Relaxed structures from a DFT study of the gas-phase ligand exchange HfCl4 + Si2H6 → HfHCl3 + SiH3SiH2Cl

They can include metastable forms and fragments. Learned potentials proposed many of the starting structures.

The products' complex (4 Cl, 6 H, 1 Hf and 2 Si atoms, singlet), relaxed in ωB97X-D3(BJ):
13
pbc="F F F"
Hf 1.363 0.988 -0.667
Cl 2.68 1.746 1.095
Cl -0.69 -0.19 -2.063
Cl 2.632 -0.758 -1.635
Cl 1.266 2.782 -2.144
Si -1.84 -0.524 -0.318
H -2.705 -1.659 -0.724
H -0.225 1.168 0.31
H -2.661 0.68 -0.082
Si -0.265 -0.961 1.319
H -0.39 -0.076 2.494
H 1.081 -0.809 0.665
H -0.247 -2.386 1.75
